Relaxed structures: Fd-3m LaRu2(111) on R-3m Sb2Te3(0001)

4 cells of LaRu2(111) on 7 of Sb2Te3(0001), with [1-10] along [41-50]; the film is strained by +4.6% and +4.6% in the plane and −6.7% along its normal. The learned potential PET-MAD placed the film on the substrate, for up to three pairs of terminations. DFT then relaxed up to 6 Å on each side of the interface, with the rest of the substrate held and the rest of the film rigid, and the same atoms of each slab alone.

The interface (24 La, 48 Ru, 42 Sb and 63 Te atoms), relaxed in r2SCAN+rVV10:
177
Lattice="-2.141 11.1251 0 -8.5641 -7.4168 0 0 0 56" pbc="T T F"
Te -6.418 -3.708 6.93
Te -8.559 0 6.93
Te -4.277 0 6.93
Te -10.7 3.709 6.93
Te -6.418 3.709 6.93
Te -2.136 3.709 6.93
Te -4.277 7.417 6.93
Sb -8.56 -2.469 8.621
Sb -4.278 -2.469 8.621
Sb -6.419 1.239 8.621
Sb -2.137 1.239 8.621
Sb -8.56 4.948 8.621
Sb -4.278 4.948 8.621
Sb -2.137 8.656 8.621
Te -8.562 -4.942 10.593
Te -6.421 -1.234 10.593
Te -2.139 -1.234 10.593
Te -8.562 2.474 10.593
Te -4.28 2.474 10.593
Te -6.421 6.183 10.593
Te -2.139 6.183 10.593
Sb -6.423 -3.708 12.561
Sb -8.564 0 12.561
Sb -4.282 0 12.561
Sb 0 0 12.561
Sb -6.423 3.708 12.561
Sb -2.141 3.708 12.561
Sb -4.282 7.417 12.561
Te -8.564 -2.472 14.262
Te -4.282 -2.472 14.262
Te -6.423 1.236 14.262
Te -2.141 1.236 14.262
Te -8.564 4.944 14.262
Te -4.282 4.944 14.262
Te -2.141 8.653 14.262
Te -8.564 -4.945 17.291
Te -6.423 -1.236 17.291
Te -2.141 -1.236 17.291
Te -8.564 2.472 17.291
Te -4.282 2.472 17.291
Te -6.423 6.181 17.291
Te -2.141 6.181 17.291
Sb -6.423 -3.708 18.992
Sb -8.564 0 18.992
Sb -4.282 0 18.992
Sb 0 0 18.992
Sb -6.423 3.708 18.992
Sb -2.141 3.708 18.992
Sb -4.282 7.417 18.992
Te -8.564 -2.472 20.966
Te -4.282 -2.472 20.966
Te -6.423 1.236 20.966
Te -2.141 1.236 20.966
Te -8.564 4.944 20.966
Te -4.282 4.944 20.966
Te -2.141 8.653 20.966
Sb -8.564 -4.945 22.94
Sb -6.423 -1.236 22.94
Sb -2.141 -1.236 22.94
Sb -8.564 2.472 22.94
Sb -4.282 2.472 22.94
Sb -6.423 6.181 22.94
Sb -2.141 6.181 22.94
Te -6.423 -3.708 24.641
Te -8.564 0 24.641
Te -4.282 0 24.641
Te 0 0 24.641
Te -6.423 3.708 24.641
Te -2.141 3.708 24.641
Te -4.282 7.417 24.641
Te -8.564 -2.472 27.67
Te -4.282 -2.472 27.67
Te -6.423 1.236 27.67
Te -2.141 1.236 27.67
Te -8.564 4.944 27.67
Te -4.282 4.944 27.67
Te -2.141 8.653 27.67
Sb -8.564 -4.945 29.371
Sb -6.423 -1.236 29.371
Sb -2.141 -1.236 29.371
Sb -8.564 2.472 29.371
Sb -4.282 2.472 29.371
Sb -6.423 6.181 29.371
Sb -2.141 6.181 29.371
Te -6.382 -3.72 31.151
Te -4.275 -0.024 31.32
Te -6.459 3.738 31.3
Te -8.565 0.015 31.393
Te -10.615 3.748 31.367
Te -4.27 7.43 31.41
Te -2.176 3.732 31.453
Sb -2.179 1.176 32.77
Sb -2.094 8.36 33.04
Sb -4.621 4.764 33.227
Sb -7.616 -3.775 33.709
Sb -6.47 -1.217 34.14
Sb -7.232 6.133 34.628
Te -4.462 2.277 34.741
Sb -3.928 -2.469 34.752
Te -1.729 5.989 34.893
Te -7.945 2.59 35.052
Te -0.782 0.514 36.031
La -7.941 0.089 36.937
Ru -5.883 2.846 36.925
Ru -4.699 -3.75 37.166
Te -7.475 -3.33 37.207
La -2.5 3.15 37.157
Te -5.043 5.414 37.176
La -3.794 8.649 37.243
Te -4.74 -0.861 37.374
La -8.443 4.577 37.383
Ru -2.497 6.285 37.367
Ru -0.86 0.474 38.656
Ru -5.125 1.503 38.79
Ru -9.319 -2.442 39.072
Ru -9.76 0.135 39.204
Ru -7.543 1.933 39.245
Ru -8.563 -4.84 39.343
Ru -3.138 0.109 39.34
Ru -9.956 2.536 39.342
Ru -5.213 3.821 39.324
Ru -6.173 -3.848 39.428
Ru -4.187 -2.212 39.531
Ru -5.885 6.416 39.45
Ru -3.156 5.395 39.68
La -6.868 -1.029 40.533
La -2.581 2.701 40.899
La -7.925 4.547 40.901
La -3.632 8.237 40.896
Ru -4.726 5.179 41.541
Ru -7.863 -4.165 41.568
Ru -3.563 -0.493 41.612
Ru -8.95 1.425 41.587
La -0.435 0.216 41.926
La -5.79 2.008 41.909
La -1.396 5.794 41.991
La -4.743 -3.474 42.121
Ru -6.792 -5.428 43.523
Ru -7.327 -2.622 43.505
Ru -2.51 -1.72 43.523
Ru -5.201 -0.792 43.515
Ru -7.863 0.135 43.523
Ru -3.045 1.086 43.505
Ru -8.398 2.94 43.505
Ru -0.919 2.917 43.515
Ru -3.581 3.843 43.523
Ru -6.271 4.771 43.515
Ru -4.116 6.648 43.505
Ru -1.989 8.479 43.515
La -4.576 -3.654 45.059
La -0.294 0.054 45.059
La -5.646 1.908 45.059
La -1.364 5.617 45.059
Ru -6.682 -1.223 45.623
Ru -2.399 2.486 45.623
Ru -7.752 4.34 45.623
Ru -3.47 8.048 45.623
La -7.794 -4.241 46.027
La -3.512 -0.533 46.027
La -8.864 1.322 46.027
La -4.582 5.03 46.027
Ru -5.749 -2.246 47.59
Ru -1.467 1.462 47.59
Ru -6.819 3.316 47.59
Ru -2.537 7.025 47.59
Ru -8.545 -1.052 47.711
Ru -4.263 2.657 47.711
Ru -9.616 4.511 47.711
Ru -5.334 8.219 47.711
Ru -6.518 0.655 47.751
Ru -2.236 4.364 47.751
Ru -7.589 6.218 47.751
Ru -3.307 9.926 47.751
La -8.63 -3.296 49.141
La -4.348 0.412 49.141
La -9.701 2.267 49.141
La -5.419 5.975 49.141

The strained slab of Fd-3m LaRu2(111) alone (24 La and 48 Ru atoms), relaxed in r2SCAN+rVV10:
72
Lattice="-2.141 11.1251 0 -8.5641 -7.4168 0 0 0 25.6" pbc="T T F"
La -8.368 0.747 6.691
Ru -6.704 2.562 7.031
Ru -1.955 6.762 7.011
Ru -4.713 -3.472 7.331
La -3.133 3.313 7.361
La -8.35 4.569 7.398
La -3.59 8.619 7.353
Ru -0.817 0.742 8.621
Ru -5.009 1.503 8.677
Ru -1.03 5.022 8.66
Ru -5.699 6.287 8.827
Ru -4.055 -1.973 9.03
Ru -10.016 2.68 9.04
Ru -8.557 -4.483 9.124
Ru -6.257 -3.874 9.062
Ru -3.086 0.195 9.117
Ru -5.495 3.916 9.141
Ru -3.34 5.773 9.247
Ru -9.646 0.125 9.329
Ru -7.544 1.956 9.371
La -6.751 -1.031 10.198
La -2.65 2.861 10.759
La -7.92 4.624 10.781
La -3.627 8.396 10.751
Ru -4.628 5.262 11.339
Ru -7.848 -4.057 11.435
Ru -3.608 -0.385 11.428
Ru -8.895 1.457 11.364
La -0.456 0.354 11.582
La -4.662 -3.449 11.697
La -5.727 2.076 11.745
La -1.387 5.83 11.744
Ru -6.778 -5.33 13.308
Ru -7.313 -2.524 13.29
Ru -2.496 -1.622 13.308
Ru -5.186 -0.693 13.301
Ru -7.849 0.233 13.308
Ru -3.031 1.184 13.29
Ru -8.384 3.038 13.29
Ru -0.904 3.015 13.301
Ru -3.567 3.941 13.308
Ru -6.257 4.869 13.301
Ru -4.102 6.747 13.29
Ru -1.975 8.577 13.301
La -4.562 -3.556 14.844
La -0.28 0.152 14.844
La -5.632 2.007 14.844
La -1.35 5.715 14.844
Ru -6.667 -1.125 15.408
Ru -2.385 2.584 15.408
Ru -7.738 4.438 15.408
Ru -3.456 8.146 15.408
La -7.779 -4.143 15.812
La -3.498 -0.435 15.812
La -8.85 1.42 15.812
La -4.568 5.128 15.812
Ru -5.735 -2.148 17.375
Ru -1.453 1.56 17.375
Ru -6.805 3.414 17.375
Ru -2.523 7.123 17.375
Ru -8.531 -0.954 17.497
Ru -6.504 0.754 17.537
Ru -4.249 2.755 17.497
Ru -2.222 4.462 17.537
Ru -9.602 4.609 17.497
Ru -7.575 6.316 17.537
Ru -5.32 8.317 17.497
Ru -3.293 10.024 17.537
La -8.616 -3.198 18.926
La -4.334 0.51 18.926
La -9.687 2.365 18.926
La -5.404 6.073 18.926

The interface (24 La, 48 Ru, 42 Sb and 63 Te atoms), relaxed in r2SCAN+rVV10:
177
Lattice="-2.141 11.1251 0 -8.5641 -7.4168 0 0 0 56" pbc="T T F"
Te -6.418 -3.708 7.183
Te -8.559 0 7.183
Te -4.277 0 7.183
Te -10.7 3.709 7.183
Te -6.418 3.709 7.183
Te -2.136 3.709 7.183
Te -4.277 7.417 7.183
Sb -8.56 -2.469 8.874
Sb -4.278 -2.469 8.874
Sb -6.419 1.239 8.874
Sb -2.137 1.239 8.874
Sb -8.56 4.948 8.874
Sb -4.278 4.948 8.874
Sb -2.137 8.656 8.874
Te -8.562 -4.942 10.847
Te -6.421 -1.234 10.847
Te -2.139 -1.234 10.847
Te -8.562 2.474 10.847
Te -4.28 2.474 10.847
Te -6.421 6.183 10.847
Te -2.139 6.183 10.847
Sb -6.423 -3.708 12.814
Sb -8.564 0 12.814
Sb -4.282 0 12.814
Sb 0 0 12.814
Sb -6.423 3.708 12.814
Sb -2.141 3.708 12.814
Sb -4.282 7.417 12.814
Te -8.564 -2.472 14.515
Te -4.282 -2.472 14.515
Te -6.423 1.236 14.515
Te -2.141 1.236 14.515
Te -8.564 4.944 14.515
Te -4.282 4.944 14.515
Te -2.141 8.653 14.515
Te -8.564 -4.945 17.544
Te -6.423 -1.236 17.544
Te -2.141 -1.236 17.544
Te -8.564 2.472 17.544
Te -4.282 2.472 17.544
Te -6.423 6.181 17.544
Te -2.141 6.181 17.544
Sb -6.423 -3.708 19.245
Sb -8.564 0 19.245
Sb -4.282 0 19.245
Sb 0 0 19.245
Sb -6.423 3.708 19.245
Sb -2.141 3.708 19.245
Sb -4.282 7.417 19.245
Te -8.564 -2.472 21.219
Te -4.282 -2.472 21.219
Te -6.423 1.236 21.219
Te -2.141 1.236 21.219
Te -8.564 4.944 21.219
Te -4.282 4.944 21.219
Te -2.141 8.653 21.219
Sb -8.564 -4.945 23.193
Sb -6.423 -1.236 23.193
Sb -2.141 -1.236 23.193
Sb -8.564 2.472 23.193
Sb -4.282 2.472 23.193
Sb -6.423 6.181 23.193
Sb -2.141 6.181 23.193
Te -6.423 -3.708 24.894
Te -8.564 0 24.894
Te -4.282 0 24.894
Te 0 0 24.894
Te -6.423 3.708 24.894
Te -2.141 3.708 24.894
Te -4.282 7.417 24.894
Te -8.564 -2.472 27.923
Te -4.282 -2.472 27.923
Te -6.423 1.236 27.923
Te -2.141 1.236 27.923
Te -8.564 4.944 27.923
Te -4.282 4.944 27.923
Te -2.141 8.653 27.923
Sb -8.564 -4.945 29.624
Sb -6.423 -1.236 29.624
Sb -2.141 -1.236 29.624
Sb -8.564 2.472 29.624
Sb -4.282 2.472 29.624
Sb -6.423 6.181 29.624
Sb -2.141 6.181 29.624
Te -6.388 -3.759 31.37
Te -2.125 3.751 31.363
Te -6.506 3.671 31.641
Te -8.596 -0.053 31.654
Te -4.283 7.439 31.686
Te -0.063 0.098 31.762
Te -4.164 0.048 31.857
Sb -4.237 4.422 33.124
Sb -6.47 0.045 33.567
Sb -8.87 -3.048 34.114
Sb -6.057 -2.814 34.073
Sb -0.651 1.513 34.18
Sb -3.558 1.693 34.157
Sb -2.847 8.343 34.249
Te -3.748 6.109 35.923
Te -2.599 -1.337 35.995
Te -7.132 4.248 36.45
Te -8.877 1.059 36.602
Te -6.26 -1.339 36.84
La -5.588 1.642 36.937
Te -7.507 -4.538 36.981
La -10.616 3.59 37.129
La -6.472 7.293 37.055
La -9.532 -1.985 37.227
Te -2.541 2.438 37.326
Ru -7.971 2.746 38.603
Ru -3.706 6.581 38.634
Ru -4.25 9.174 38.687
Ru -6.985 -2.854 38.922
Ru -7.518 0.08 38.948
Ru -2.708 0.35 38.855
Ru -3.546 4.221 38.907
Ru -6.009 4.515 38.898
Ru -1.629 8.243 39.019
Ru -4.904 -0.957 39.055
Ru -0.652 2.648 39.096
Ru -6.574 -5.637 39.231
La -5.237 1.893 40.43
La -6.327 7.461 40.449
La -9.517 -1.844 40.505
La -10.599 3.683 40.487
Ru -3.08 8.083 40.894
Ru -6.308 -1.151 40.995
Ru -7.31 4.364 40.966
Ru -2.019 2.475 41.083
La -8.455 1.279 41.537
La -7.364 -4.305 41.62
La -3.081 -0.628 41.626
La -4.161 5.007 41.627
Ru -5.26 -2.494 43.047
Ru -7.95 -1.566 43.039
Ru -5.794 0.311 43.029
Ru -0.977 1.214 43.047
Ru -3.668 2.142 43.039
Ru -6.33 3.068 43.047
Ru -9.02 3.996 43.039
Ru -1.512 4.02 43.029
Ru -6.865 5.874 43.029
Ru -2.048 6.777 43.047
Ru -4.738 7.705 43.039
Ru -2.583 9.582 43.029
La -7.403 -4.34 44.688
La -3.121 -0.632 44.688
La -8.473 1.222 44.688
La -4.191 4.931 44.688
Ru -9.543 -1.865 45.024
Ru -5.261 1.844 45.024
Ru -10.613 3.698 45.024
Ru -6.331 7.406 45.024
La -6.329 -1.246 45.593
La -2.047 2.462 45.593
La -7.399 4.317 45.593
La -3.117 8.025 45.593
Ru -7.984 -6.048 47.346
Ru -5.624 -4.007 47.339
Ru -8.575 -2.983 47.347
Ru -3.702 -2.339 47.346
Ru -9.055 -0.485 47.346
Ru -1.342 -0.298 47.339
Ru -4.293 0.725 47.347
Ru -6.694 1.556 47.339
Ru -9.646 2.579 47.347
Ru -4.773 3.223 47.346
Ru -2.412 5.264 47.339
Ru -5.364 6.288 47.347
Ru -7.388 -4.349 48.908
La -6.318 -1.253 48.921
Ru -3.106 -0.64 48.908
Ru -8.458 1.214 48.908
La -2.036 2.456 48.921
La -7.389 4.31 48.921
Ru -4.176 4.922 48.908
La -3.107 8.018 48.921

The strained slab of Fd-3m LaRu2(111) alone (24 La and 48 Ru atoms), relaxed in r2SCAN+rVV10:
72
Lattice="-2.141 11.1251 0 -8.5641 -7.4168 0 0 0 25.6" pbc="T T F"
La -5.218 -3.578 7.105
La -0.93 0.134 7.107
La -6.307 1.737 7.116
La -2.009 5.457 7.119
Ru -6.609 -5.582 8.608
Ru -9.042 -4.457 8.644
Ru -2.333 -1.866 8.608
Ru -4.769 -0.753 8.644
Ru -7.515 0.185 8.623
Ru -3.218 3.9 8.62
Ru -7.046 -2.666 8.667
Ru -2.754 1.04 8.671
Ru -8.372 2.908 8.664
Ru -6.034 4.927 8.656
Ru -4.084 6.618 8.671
Ru -1.751 8.632 8.655
La -8.441 -7.218 10.249
La -4.16 -3.507 10.246
La -9.409 -1.578 10.187
La -5.123 2.131 10.178
Ru -6.133 -0.961 10.665
Ru -1.849 2.744 10.664
Ru -7.262 4.543 10.688
Ru -2.984 8.248 10.687
La -7.303 -4.115 11.23
La -3.021 -0.407 11.23
La -8.351 1.466 11.232
La -4.07 5.172 11.232
Ru -5.186 -2.273 12.725
Ru -7.876 -1.345 12.717
Ru -5.721 0.533 12.707
Ru -0.904 1.435 12.725
Ru -3.594 2.364 12.717
Ru -6.256 3.29 12.725
Ru -8.947 4.218 12.717
Ru -1.439 4.241 12.707
Ru -6.791 6.095 12.707
Ru -1.974 6.998 12.725
Ru -4.665 7.926 12.717
Ru -2.509 9.804 12.707
La -7.329 -4.119 14.366
La -3.047 -0.411 14.366
La -8.4 1.444 14.366
La -4.118 5.152 14.366
Ru -8.399 -7.206 14.702
Ru -4.117 -3.498 14.702
Ru -9.469 -1.643 14.702
Ru -5.187 2.065 14.702
La -6.255 -1.025 15.271
La -1.973 2.684 15.271
La -7.326 4.538 15.271
La -3.043 8.246 15.271
Ru -7.911 -5.827 17.024
Ru -5.55 -3.786 17.017
Ru -8.502 -2.762 17.025
Ru -3.629 -2.118 17.024
Ru -8.981 -0.264 17.024
Ru -1.268 -0.077 17.017
Ru -4.22 0.946 17.025
Ru -6.621 1.777 17.017
Ru -9.572 2.801 17.025
Ru -4.699 3.444 17.024
Ru -2.339 5.485 17.017
Ru -5.29 6.509 17.025
Ru -7.314 -4.127 18.586
La -6.245 -1.032 18.599
Ru -3.032 -0.419 18.586
Ru -8.384 1.435 18.586
La -1.963 2.677 18.599
La -7.315 4.531 18.599
Ru -4.102 5.144 18.586
La -3.033 8.239 18.599
